Computed properties of BaRuAs (P4/nmm)

BaRuAs was derived from BaRuP (P4/nmm; itself a constructed crystal) by replacing P by As.

Structure relaxed by r2SCAN in our DFT code. Relaxed separately: the hybrid HSE06 (our DFT code), PBEsol (our DFT code) and the machine-learned potential MACE-MPA-0.

Computing times, on virtual CPUs of a shared AMD EPYC server
Method | k-points | One run
r2SCAN (our DFT code) | 9×9×4 | 56 s on 1 CPU
r2SCAN (VASP) | 9×9×4 | not given
PBEsol (our DFT code) | 9×9×4 | 38 s on 1 CPU
r2SCAN+D3(BJ) (our DFT code) | 9×9×4 | 43 s on 1 CPU
mBEEF (VASP) | 9×9×4 | not given
HSE06 (our DFT code) | 7×7×3 | 31 s on 4 CPUs
MACE-MPA-0 | n/a | under 1 s on 1 CPU
PBEsol+DMFT (w2dynamics) | 8×8×4 | not given
One run is the wall time to compute the 6-atom cell from scratch, at fixed geometry with those k-points, plus any analysis of its bands, orbitals and charges, which differs between methods. DMFT's k-points and times are for primitive cells, which can have fewer atoms, and one run covers its bands and all the iterations of its loop.

HSE06 tends to make a metal's bands too wide and its moments too large, so a GGA is often nearer to measurement. The density of states is a broadened average over interpolated bands, and can be 20% or more from the value at the Fermi level itself.

Tetragonal, P4/nmm (No. 129, origin choice 1), with a = 4.199 Å, c = 9.935 Å
As 2c (0, 1/2, 0.125)
Ru 2a (0, 0, 0)
Ba 2c (1/2, 0, 0.285)

Property | Method and value
Formation energy (eV/atom) | r2SCAN gives −0.777, HSE06 gives −0.821, PBEsol gives −0.675, MACE-MPA-0 gives −0.658
Volume per atom (Å³) | r2SCAN gives 29.19, HSE06 gives 28.87, PBEsol gives 27.64, MACE-MPA-0 gives 28.90
Bulk modulus (GPa) | HSE06 gives 34, PBEsol gives 31, MACE-MPA-0 gives 29
Density of states at E_F (states/eV per atom) | r2SCAN gives 0.60, HSE06 gives 0.49, PBEsol gives 0.74
Shear modulus (GPa) | HSE06 gives 20, PBEsol gives 20, MACE-MPA-0 gives 13
Highest phonon at Γ (cm⁻¹) | r2SCAN gives 266, HSE06 gives 278, PBEsol gives 269, MACE-MPA-0 gives 235

It has no band gap in r2SCAN. It has none in HSE06 either. Dynamical mean-field theory (PBEsol+DMFT in w2dynamics; U = 4.7 eV and J = 0.62 eV on Ru d; a static U of 2 eV on As p) describes the paramagnet at 600 K. Such results depend on U and J, and some true Mott insulators stay metals. The paramagnet is a Fermi liquid. It has a mass enhancement of 1.1 and no large unscreened d moment.

At 0 K, r2SCAN finds no imaginary vibration at the zone centre.